Relaxed point defects in Ag3InGa2Se6 (I-4)

Each is one defect in a periodic cell, named by the atoms that it adds and removes. Nearby atoms may have rearranged, and its site needn't be the most stable one. Unless it was free, the lattice is the bulk crystal's, which may come from another functional.

One interstitial O atom (Ag24Ga16In8OSe48, charge -1, atomic moments summing to 0.8 μB), loosely relaxed in r2SCAN+rVV10:
97
Lattice="0 12.0545 0 12.0545 0 0 3.0136 3.0136 -16.8429" pbc="T T T"
Ga 12.059 6.062 -16.813
Ag 9.12 8.955 -16.814
Ga 5.948 12.106 -16.803
Ag 3.194 14.925 -16.76
Ag 9.049 15.028 -16.784
Se 13.59 10.667 -15.764
Se 13.648 4.692 -15.608
Se 7.566 10.73 -15.609
Se 7.564 4.725 -15.496
Se 4.557 7.345 -15.465
Se 10.56 13.341 -15.476
Se 10.643 7.417 -15.366
Se 4.406 13.164 -15.365
Ag 5.889 2.974 -14.337
Ag 12.007 3.151 -14.26
Ag 6.137 9.061 -14.161
Ga 8.976 12.036 -14.165
Ga 3.044 5.977 -14.149
Ga 9.041 6.07 -14.117
Ag 12.268 9.126 -14.022
Ga 2.589 11.623 -13.775
Se 7.613 13.564 -12.893
Se 13.649 13.67 -12.873
Se 4.475 4.586 -12.795
Se 10.416 4.605 -12.781
Se 4.556 10.62 -12.778
Se 10.356 10.66 -12.781
Se 13.694 7.296 -12.739
Se 7.626 7.435 -12.735
O 13.472 10.534 -12.667
In 2.794 9.268 -11.43
In 9.059 2.948 -11.307
In 3.05 3.03 -11.288
In 9.008 9.071 -11.273
Ag 12.34 11.958 -11.327
Ag 6.16 12.079 -11.307
Ag 12.044 5.936 -11.214
Ag 5.956 6.064 -11.191
Se 4.495 7.767 -9.881
Se 10.749 13.57 -9.91
Se 7.476 4.393 -9.822
Se 10.652 7.669 -9.81
Se 4.638 13.643 -9.819
Se 13.537 4.407 -9.726
Se 7.462 10.46 -9.726
Se 13.532 10.483 -9.495
Ga 6.043 3.007 -8.466
Ga 12.068 2.967 -8.469
Ga 5.964 9.026 -8.483
Ag 3.076 6.135 -8.415
Ag 9.047 6.054 -8.449
Ga 12.012 9.042 -8.36
Ag 9.119 12.115 -8.422
Ag 3.117 12.178 -8.25
Se 7.449 1.607 -7.091
Se 4.616 4.417 -7.115
Se 10.626 4.387 -7.13
Se 7.414 7.637 -7.115
Se 1.379 1.632 -6.997
Se 1.367 7.601 -7.028
Se 4.63 10.425 -7.017
Se 10.577 10.433 -6.997
In 6.026 6.019 -5.642
In 12.026 5.962 -5.6
In 12.028 12.036 -5.571
In 6.048 12.056 -5.603
Ag 3.055 3.042 -5.502
Ag 9.05 3.013 -5.525
Ag 2.97 9.036 -5.502
Ag 8.954 9.005 -5.466
Se 4.475 1.389 -4.068
Se 1.57 4.628 -4.055
Se 7.583 4.635 -4.097
Se 4.458 7.399 -4.104
Se 10.474 7.392 -4.078
Se 10.479 1.405 -4.047
Se 1.562 10.681 -4.042
Se 7.592 10.709 -4.024
Ag 6.029 3.031 -2.669
Ag 12.056 3.021 -2.652
Ga 3.017 6.046 -2.728
Ga 8.998 6.043 -2.738
Ag 5.948 9.091 -2.708
Ag 11.995 9.07 -2.666
Ga 3.02 12.075 -2.71
Ga 9.034 12.106 -2.674
Se 4.334 4.546 -1.353
Se 10.32 4.537 -1.389
Se 7.646 7.541 -1.422
Se 1.697 7.554 -1.409
Se 1.69 1.503 -1.34
Se 7.691 1.531 -1.298
Se 4.303 10.58 -1.328
Se 10.342 10.609 -1.326
Ag 0.118 5.91 -0.108
Ga 8.996 9.033 -0.066
Ga 3.027 3.018 -0.004

One interstitial O atom (Ag24Ga16In8OSe48, charge +1, atomic moments summing to 0.7 μB), loosely relaxed in r2SCAN+rVV10:
97
Lattice="0 12.0545 0 12.0545 0 0 3.0136 3.0136 -16.8429" pbc="T T T"
Ag 3.055 3.033 -16.771
Ag 8.987 3.056 -16.832
Ga 6.024 12.072 -16.822
Ga 12.118 12.149 -16.833
Ag 14.941 9.104 -16.741
Ag 9.292 9.312 -16.645
Se 7.485 4.878 -15.685
Se 13.571 4.696 -15.462
Se 10.6 7.341 -15.516
Se 4.447 7.421 -15.484
Se 7.523 10.744 -15.451
Se 10.529 13.429 -15.52
Se 13.52 10.803 -15.41
Se 4.564 13.412 -15.447
Ag 6.12 3.168 -14.212
Ga 8.983 6.078 -14.201
Ag 12.044 3.01 -14.089
Ga 2.998 6.04 -14.117
Ag 12.022 9.047 -14.098
Ag 5.997 9.051 -14.085
Ga 3.037 12.098 -14.107
Ga 9.051 12.102 -14.134
Se 10.366 4.625 -12.853
Se 4.406 4.603 -12.799
Se 7.647 7.486 -12.791
Se 13.663 7.477 -12.775
Se 4.402 10.648 -12.752
Se 10.408 10.651 -12.766
Se 13.69 13.517 -12.761
Se 7.636 13.554 -12.832
In 9.029 3.048 -11.275
Ag 6.04 6.024 -11.313
Ag 12.023 5.999 -11.34
Ag 6.083 12.089 -11.314
Ag 12.076 12.057 -11.295
In 3.029 3.036 -11.244
In 3.015 9.048 -11.25
In 9.039 9.048 -11.243
Se 7.432 4.43 -9.77
Se 13.45 4.437 -9.796
Se 4.606 7.608 -9.792
Se 10.632 7.602 -9.789
Se 7.419 10.44 -9.771
Se 13.468 10.449 -9.773
Se 4.61 13.639 -9.787
Se 10.62 13.661 -9.816
Ga 12.042 3 -8.459
Ga 6.023 2.992 -8.439
Ag 3.002 6.018 -8.394
Ag 9.004 6.058 -8.375
Ga 6.005 9.013 -8.421
Ga 12.06 9.011 -8.444
Ag 3.041 12.022 -8.378
Ag 9.042 12.05 -8.422
Se 1.416 1.609 -7.098
Se 7.439 1.594 -7.071
Se 4.611 4.403 -7.072
Se 10.637 4.42 -7.096
Se 10.641 10.427 -7.101
Se 1.437 7.649 -7.049
Se 7.391 7.62 -7.01
Se 4.596 10.392 -7.022
In 12.092 12.011 -5.656
In 5.977 5.993 -5.558
In 12.068 6.013 -5.64
In 6.055 12.009 -5.611
Ag 3.002 3.019 -5.531
Ag 9.049 3.021 -5.542
Ag 9.044 9.057 -5.528
Ag 3.114 8.917 -5.406
Se 10.448 1.3 -4.161
Se 4.444 1.363 -4.103
Se 1.495 4.561 -4.059
Se 7.652 4.654 -4.064
Se 10.506 7.406 -4.109
Se 1.609 10.645 -4.104
Se 7.575 10.614 -4.031
Se 4.395 7.23 -3.901
Ag 6.266 2.727 -2.887
Ag 11.916 2.935 -2.761
Ga 9.101 6.051 -2.709
Ag 5.952 8.983 -2.677
Ag 12.1 8.998 -2.745
Ga 3.012 12.035 -2.727
Ga 9.113 11.955 -2.738
Ga 2.804 5.926 -2.601
Se 1.625 1.494 -1.434
Se 10.398 4.534 -1.356
Se 5.279 4.565 -1.402
Se 7.828 7.634 -1.391
Se 10.493 10.552 -1.355
Se 7.837 1.379 -1.323
O 3.426 4.51 -1.344
Se 1.638 7.518 -1.255
Se 4.327 10.555 -1.346
Ga 2.796 3.101 -0.108
Ga 9.102 2.985 -0.033

One interstitial Co atom (Ag24CoGa16In8Se48, charge +3, atomic moments summing to 2 μB), relaxed in r2SCAN+rVV10:
97
Lattice="0 12.0545 0 12.0545 0 0 3.0136 3.0136 -16.8429" pbc="T T T"
Ag 3.036 3.042 -16.829
Ag 9.058 3.054 -16.822
Ag 9.072 9.022 -16.828
Se 7.541 4.725 -15.484
Se 13.564 4.703 -15.504
Se 4.525 7.329 -15.482
Se 10.562 7.353 -15.491
Se 7.484 10.677 -15.541
Se 13.543 10.825 -15.486
Se 10.573 13.268 -15.482
Se 4.584 13.427 -15.537
Ga 8.839 12.049 -14.152
Ga 3.209 12.057 -14.162
Ag 12.054 3.029 -14.148
Ag 6.001 3.1 -14.121
Ga 2.988 6.036 -14.142
Ga 9.067 6.021 -14.141
Ag 6.028 8.983 -14.122
Ag 12.004 9.071 -14.114
Co 12.058 12.051 -13.921
Se 4.351 4.601 -12.76
Se 10.437 4.572 -12.782
Se 7.706 7.482 -12.784
Se 13.677 7.515 -12.81
Se 4.456 10.586 -12.761
Se 10.343 10.7 -12.765
Se 13.765 13.46 -12.823
Se 7.599 13.553 -12.784
Ag 6.049 6.037 -11.353
Ag 12.072 6.05 -11.375
Ag 6.058 12.059 -11.29
In 9.039 3.029 -11.229
In 3.025 9.023 -11.228
Ag 12.111 12.087 -11.175
In 3.02 3.115 -11.121
In 9.037 8.94 -11.118
Se 7.426 4.447 -9.79
Se 13.396 4.47 -9.753
Se 4.634 7.604 -9.785
Se 7.448 10.457 -9.769
Se 4.611 13.647 -9.786
Se 10.709 7.587 -9.738
Se 13.498 10.441 -9.744
Se 10.622 13.66 -9.749
Ga 6.025 3.025 -8.42
Ga 12.028 3.017 -8.376
Ag 3.011 6.029 -8.407
Ag 9.021 6.033 -8.402
Ga 6.017 9.031 -8.407
Ga 12.079 9.045 -8.369
Ag 9.05 12.029 -8.374
Ag 3.018 12.081 -8.375
Se 7.442 1.605 -7.082
Se 4.603 4.422 -7.068
Se 4.609 10.453 -7.066
Se 1.424 1.633 -7.042
Se 10.618 4.441 -7.05
Se 1.447 7.635 -7.034
Se 7.44 7.638 -7.047
Se 10.658 10.452 -7.032
In 6.021 6.022 -5.591
In 12.073 6.021 -5.589
In 6.025 12.064 -5.604
In 12.079 12.068 -5.573
Ag 3.035 3.033 -5.488
Ag 9.032 3.007 -5.535
Ag 9.045 9.042 -5.511
Ag 3.035 9.058 -5.493
Se 4.481 1.406 -4.06
Se 10.497 1.424 -4.074
Se 7.585 4.611 -4.07
Se 4.449 7.409 -4.056
Se 10.487 7.413 -4.078
Se 7.605 10.68 -4.077
Se 1.56 4.625 -4.042
Se 1.597 10.679 -4.045
Ga 9.053 5.995 -2.768
Ga 9.04 12.092 -2.763
Ag 6.033 3.013 -2.652
Ag 12.054 3.004 -2.651
Ga 2.997 6.026 -2.715
Ag 6.028 9.047 -2.735
Ag 12.059 9.041 -2.731
Ga 3.052 12.07 -2.715
Se 1.71 1.495 -1.353
Se 1.656 7.537 -1.354
Se 7.695 7.489 -1.415
Se 10.406 10.612 -1.402
Se 7.726 1.491 -1.341
Se 4.34 4.552 -1.345
Se 10.371 4.55 -1.338
Se 4.392 10.567 -1.343
Ga 9.054 9.044 -0.23
Ga 3.025 9.048 -0.063
Ga 3.024 3.021 -0.023
Ga 9.048 3.019 -0.015
Ag 0.035 5.987 0.001

One interstitial Co atom (Ag24CoGa16In8Se48, charge +1, atomic moments summing to 1.9 μB), loosely relaxed in r2SCAN+rVV10:
97
Lattice="0 12.0545 0 12.0545 0 0 3.0136 3.0136 -16.8429" pbc="T T T"
Ga 6.08 6.007 -16.836
Ag 3.115 8.941 -16.819
Ag 9.117 9.006 -16.832
Ag 3.084 15.048 -16.831
Ag 9.293 14.987 -16.615
Se 13.603 4.703 -15.55
Se 7.617 4.685 -15.507
Se 10.578 7.335 -15.464
Se 7.513 10.656 -15.548
Se 13.633 10.742 -15.522
Se 4.646 13.412 -15.526
Se 4.575 7.285 -15.433
Se 10.7 13.123 -15.326
Ag 11.844 3.237 -14.306
Ga 3.163 12.086 -14.205
Ag 6.02 3.15 -14.113
Ga 3.006 5.996 -14.124
Ga 9.035 6.042 -14.112
Ag 6.008 9.046 -14.093
Ag 12.013 9.041 -14.067
Ga 8.873 11.99 -14.122
Co 12.132 11.726 -13.752
Se 13.688 13.567 -13.038
Se 7.645 7.47 -12.762
Se 13.699 7.483 -12.797
Se 4.418 10.646 -12.758
Se 7.615 13.541 -12.806
Se 4.315 4.545 -12.724
Se 10.405 4.644 -12.7
Se 10.299 10.632 -12.692
Ag 6.015 5.976 -11.332
Ag 12.13 6.048 -11.282
Ag 6.092 12.051 -11.285
In 2.939 2.919 -11.214
In 9.04 2.991 -11.229
In 3.036 9.035 -11.248
Ag 12.188 12.189 -11.19
In 9.022 8.922 -11.117
Se 7.428 4.41 -9.777
Se 13.462 4.397 -9.753
Se 4.635 7.616 -9.793
Se 13.485 10.442 -9.776
Se 4.606 13.606 -9.781
Se 10.691 7.576 -9.705
Se 7.451 10.438 -9.736
Se 10.635 13.652 -9.732
Ga 6.001 3.003 -8.428
Ga 12.055 3.01 -8.373
Ag 3.03 6.021 -8.413
Ag 9.011 5.996 -8.365
Ga 6.01 9.028 -8.396
Ga 12.081 9.046 -8.381
Ag 3.013 12.036 -8.363
Ag 9.063 12.016 -8.342
Se 7.432 1.6 -7.082
Se 4.608 4.41 -7.054
Se 1.459 7.636 -7.051
Se 1.434 1.61 -7.031
Se 10.65 4.421 -7.031
Se 7.431 7.627 -7.04
Se 4.608 10.427 -7.028
Se 10.692 10.448 -7.007
In 6.03 6.003 -5.576
In 12.094 6.027 -5.59
In 6.041 12.049 -5.596
Ag 3.039 3.005 -5.469
Ag 9.042 2.976 -5.526
Ag 3.035 9.012 -5.45
Ag 9.046 9.029 -5.511
In 12.114 12.053 -5.535
Se 7.612 4.606 -4.065
Se 10.507 7.408 -4.074
Se 7.629 10.682 -4.071
Se 4.509 1.393 -4.043
Se 10.517 1.406 -4.047
Se 1.589 4.641 -4.042
Se 4.493 7.397 -4.017
Se 1.639 10.675 -4.003
Ga 9.065 6.004 -2.758
Ga 3.027 6.021 -2.692
Ag 12.075 9.036 -2.7
Ag 6.041 9.086 -2.685
Ga 3.103 12.062 -2.671
Ga 9.061 12.076 -2.732
Ag 6.062 3.011 -2.633
Ag 12.083 3.018 -2.645
Se 7.729 7.501 -1.404
Se 10.409 10.59 -1.373
Se 1.741 1.5 -1.344
Se 7.734 1.473 -1.317
Se 4.358 4.535 -1.327
Se 10.38 4.55 -1.344
Se 1.696 7.531 -1.343
Se 4.459 10.612 -1.266
Ga 9.115 8.994 -0.151
Ga 3.074 9.047 -0.062
Ga 9.063 3.024 -0.019

One interstitial Co atom (Ag24CoGa16In8Se48, charge -1), loosely relaxed in r2SCAN+rVV10:
97
Lattice="0 12.0545 0 12.0545 0 0 3.0136 3.0136 -16.8429" pbc="T T T"
Ag 15.027 8.874 -16.804
Ag 8.942 14.718 -16.772
Ga 11.958 12.156 -16.705
Co 9.681 12.096 -16.331
Se 7.736 10.809 -15.879
Se 7.586 4.701 -15.625
Se 13.718 4.77 -15.63
Se 13.618 10.773 -15.568
Se 4.591 13.363 -15.475
Se 10.622 7.325 -15.389
Se 4.654 7.423 -15.427
Se 10.751 13.787 -15.162
Ag 6.186 3.024 -14.165
Ga 9.011 6.012 -14.168
Ga 3.086 6.077 -14.178
Ag 6.34 9.29 -14.245
Ga 3.032 12.062 -14.179
Ag 12.135 9.165 -14.13
Ga 9.234 12.135 -14.087
Ag 12.432 3.456 -13.831
Se 4.427 4.552 -12.851
Se 4.423 10.557 -12.885
Se 13.691 7.445 -12.82
Se 7.634 7.479 -12.823
Se 7.613 13.357 -12.761
Se 13.717 13.474 -12.756
Se 10.327 4.581 -12.74
Se 10.445 10.567 -12.694
Ag 6.031 5.996 -11.36
Ag 12.089 5.954 -11.373
In 8.973 2.921 -11.272
In 3.058 3.012 -11.263
In 3.042 9.018 -11.305
Ag 5.946 11.94 -11.279
Ag 12.09 12.027 -11.285
In 9.052 8.976 -11.224
Se 7.427 4.402 -9.794
Se 13.491 4.415 -9.787
Se 4.623 7.6 -9.814
Se 10.685 7.562 -9.789
Se 7.44 10.407 -9.768
Se 13.518 10.421 -9.79
Se 4.624 13.641 -9.772
Se 10.641 13.64 -9.804
Ga 12.032 3.022 -8.453
Ga 12.068 9.026 -8.45
Ga 6.012 3.021 -8.41
Ag 2.98 6.083 -8.403
Ag 8.991 6.055 -8.418
Ga 6.005 9.017 -8.426
Ag 2.999 12.073 -8.386
Ag 8.999 12.085 -8.417
Se 1.357 1.602 -7.077
Se 4.574 4.437 -7.084
Se 10.597 4.411 -7.103
Se 4.58 10.418 -7.069
Se 10.607 10.429 -7.126
Se 7.401 1.598 -7.041
Se 7.389 7.617 -7.043
Se 1.393 7.654 -7.031
In 5.958 6.021 -5.556
In 11.962 6.048 -5.618
In 5.982 12.022 -5.582
In 11.976 12.043 -5.625
Ag 2.999 2.981 -5.544
Ag 9.059 2.974 -5.508
Ag 9.012 9.052 -5.526
Ag 3.085 8.942 -5.448
Se 1.541 4.665 -4.161
Se 1.576 10.699 -4.167
Se 4.467 1.425 -4.065
Se 7.6 4.641 -4.119
Se 10.439 7.442 -4.056
Se 10.484 1.384 -4.021
Se 7.577 10.67 -4.045
Se 4.541 7.449 -3.915
Ga 2.946 6.056 -2.769
Ag 12.07 9.117 -2.771
Ga 2.934 12.137 -2.776
Ag 6.161 3.005 -2.677
Ag 12.049 3.125 -2.687
Ga 8.913 6.129 -2.694
Ga 9.018 12.064 -2.678
Ag 6.23 9.166 -2.33
Se 4.181 4.37 -1.538
Se 4.186 10.563 -1.46
Se 1.553 1.472 -1.353
Se 10.263 4.547 -1.393
Se 1.532 7.455 -1.409
Se 10.3 10.483 -1.392
Se 7.661 1.415 -1.254
Se 7.563 7.337 -1.07
Ga 2.919 8.959 -0.115
Ga 2.928 2.965 -0.034
Ga 9.014 3 -0.025
Ag 5.855 5.525 -0.006
Ag 12.03 11.851 -0.031

One interstitial Co atom (Ag24CoGa16In8Se48, atomic moments summing to 1.1 μB), relaxed in r2SCAN+rVV10:
97
Lattice="0 12.0545 0 12.0545 0 0 3.0136 3.0136 -16.8429" pbc="T T T"
Ag 8.913 8.633 -16.828
Ag 15.041 8.9 -16.792
Ga 12.032 12.146 -16.82
Ag 9.009 14.669 -16.747
Co 9.744 11.978 -16.344
Se 7.661 10.809 -15.784
Se 7.611 4.692 -15.638
Se 13.7 4.756 -15.615
Se 13.604 10.774 -15.574
Se 4.575 13.382 -15.456
Se 10.623 7.333 -15.398
Se 4.638 7.396 -15.444
Se 10.774 13.668 -15.153
Ag 6.166 3.074 -14.169
Ga 9.018 6.01 -14.173
Ga 3.074 6.07 -14.169
Ag 6.263 9.21 -14.203
Ga 3.015 12.068 -14.169
Ag 12.134 9.155 -14.132
Ga 9.137 12.103 -14.065
Ag 12.431 3.426 -13.818
Se 4.399 10.566 -12.873
Se 4.411 4.558 -12.836
Se 10.334 4.564 -12.761
Se 13.686 7.448 -12.817
Se 7.638 7.455 -12.814
Se 7.583 13.397 -12.765
Se 10.419 10.564 -12.725
Se 13.705 13.464 -12.735
Ag 12.069 5.961 -11.378
In 8.979 2.933 -11.259
Ag 6.02 5.993 -11.342
In 3.029 9.016 -11.289
Ag 5.939 11.949 -11.28
Ag 12.054 12.009 -11.288
In 3.048 3.017 -11.245
In 9.035 8.976 -11.226
Se 7.428 4.408 -9.789
Se 13.482 4.433 -9.787
Se 4.619 7.604 -9.807
Se 10.677 7.574 -9.799
Se 7.439 10.42 -9.774
Se 13.501 10.429 -9.789
Se 4.624 13.65 -9.768
Se 10.643 13.644 -9.8
Ga 12.035 3.032 -8.452
Ga 6.012 3.029 -8.407
Ag 2.985 6.079 -8.39
Ag 9.002 6.055 -8.421
Ga 6.007 9.025 -8.43
Ga 12.055 9.03 -8.449
Ag 2.995 12.076 -8.393
Ag 9.01 12.083 -8.416
Se 1.364 1.614 -7.077
Se 4.582 4.441 -7.066
Se 10.598 4.415 -7.097
Se 7.402 7.625 -7.051
Se 4.58 10.426 -7.077
Se 10.608 10.432 -7.108
Se 7.404 1.599 -7.05
Se 1.381 7.654 -7.032
In 5.97 6.04 -5.563
In 11.973 6.039 -5.619
In 5.975 12.035 -5.597
In 11.984 12.058 -5.628
Ag 2.995 2.991 -5.533
Ag 9.034 2.992 -5.518
Ag 3.068 8.962 -5.466
Ag 9.005 9.055 -5.523
Se 1.583 10.711 -4.158
Se 4.472 1.433 -4.06
Se 7.585 4.635 -4.099
Se 1.547 4.676 -4.14
Se 10.442 7.438 -4.053
Se 7.566 10.677 -4.059
Se 10.476 1.402 -4.04
Se 4.524 7.459 -3.94
Ga 2.964 6.059 -2.757
Ag 12.105 9.093 -2.777
Ga 2.946 12.146 -2.778
Ag 12.068 3.098 -2.702
Ga 9.003 6.03 -2.732
Ga 9.005 12.081 -2.717
Ag 6.15 2.992 -2.643
Ag 6.166 9.164 -2.397
Se 4.221 4.415 -1.498
Se 1.579 1.477 -1.353
Se 10.299 4.514 -1.366
Se 1.566 7.47 -1.384
Se 10.335 10.516 -1.443
Se 4.198 10.582 -1.423
Se 7.661 1.398 -1.249
Se 7.603 7.353 -1.231
Ga 2.902 9.004 -0.092
Ga 2.957 2.969 -0.038
Ga 9.003 2.98 -0.01
Ag 12.038 11.877 -0.024

One interstitial Co atom (Ag24CoGa16In8Se48, charge +2, atomic moments summing to 2.7 μB), loosely relaxed in r2SCAN+rVV10:
97
Lattice="0 12.0545 0 12.0545 0 0 3.0136 3.0136 -16.8429" pbc="T T T"
Ag 3.013 3.037 -16.838
Ag 9.037 3.052 -16.839
Ag 9.046 9.011 -16.837
Se 7.539 4.726 -15.487
Se 13.556 4.701 -15.504
Se 4.517 7.324 -15.493
Se 10.556 7.348 -15.502
Se 7.483 10.682 -15.544
Se 13.531 10.832 -15.488
Se 10.568 13.271 -15.486
Se 4.573 13.421 -15.546
Ga 2.99 6.03 -14.151
Ga 3.21 12.05 -14.169
Ga 8.837 12.053 -14.158
Ag 12.076 3.006 -14.139
Ag 6.015 3.08 -14.131
Ga 9.068 6.019 -14.147
Ag 6.042 8.964 -14.133
Ag 12.018 9.051 -14.127
Co 12.049 12.054 -13.929
Se 4.344 4.58 -12.783
Se 10.429 4.551 -12.803
Se 7.709 7.467 -12.78
Se 13.677 7.499 -12.811
Se 4.451 10.568 -12.784
Se 10.338 10.679 -12.797
Se 13.764 13.431 -12.811
Se 7.597 13.535 -12.774
Ag 6.023 6.024 -11.362
Ag 12.049 6.033 -11.387
Ag 6.026 12.041 -11.291
In 9.031 3.029 -11.231
In 3.02 9.02 -11.237
Ag 12.062 12.055 -11.183
In 3.011 3.116 -11.131
In 9.031 8.938 -11.123
Se 7.421 4.447 -9.796
Se 13.392 4.47 -9.761
Se 4.626 7.605 -9.797
Se 10.709 7.592 -9.751
Se 13.492 10.44 -9.76
Se 7.448 10.455 -9.776
Se 4.601 13.651 -9.797
Se 10.617 13.662 -9.759
Ga 6.02 3.025 -8.432
Ga 12.028 3.014 -8.385
Ag 3.01 6.03 -8.4
Ag 9.022 6.039 -8.402
Ga 6.014 9.028 -8.422
Ga 12.081 9.043 -8.377
Ag 9.048 12.031 -8.367
Ag 3.014 12.077 -8.382
Se 1.416 1.627 -7.053
Se 7.426 1.603 -7.092
Se 4.6 4.412 -7.071
Se 10.616 4.432 -7.059
Se 7.427 7.636 -7.057
Se 4.603 10.442 -7.077
Se 1.438 7.634 -7.04
Se 10.66 10.444 -7.038
In 6.011 6.018 -5.598
In 12.062 6.018 -5.598
In 6.014 12.058 -5.616
In 12.075 12.063 -5.579
Ag 3.023 3.02 -5.486
Ag 9.021 2.998 -5.536
Ag 3.033 9.044 -5.486
Ag 9.036 9.032 -5.514
Se 4.481 1.396 -4.06
Se 10.496 1.417 -4.076
Se 1.553 4.629 -4.053
Se 7.581 4.615 -4.077
Se 10.484 7.405 -4.077
Se 1.596 10.68 -4.052
Se 7.599 10.682 -4.09
Se 4.449 7.398 -4.049
Ga 9.05 5.991 -2.773
Ga 9.034 12.086 -2.775
Ag 6.033 3.014 -2.655
Ag 12.053 3.009 -2.652
Ga 2.987 6.021 -2.72
Ag 6.033 9.05 -2.733
Ag 12.059 9.042 -2.73
Ga 3.046 12.068 -2.721
Se 1.706 1.487 -1.353
Se 4.325 4.539 -1.356
Se 1.653 7.53 -1.35
Se 7.69 7.477 -1.414
Se 4.381 10.558 -1.353
Se 10.388 10.601 -1.41
Se 7.724 1.481 -1.345
Se 10.358 4.541 -1.342
Ga 9.037 9.039 -0.237
Ga 3.02 9.043 -0.066
Ga 3.018 3.013 -0.028
Ga 9.041 3.01 -0.021
Ag 0.01 5.988 -0.001
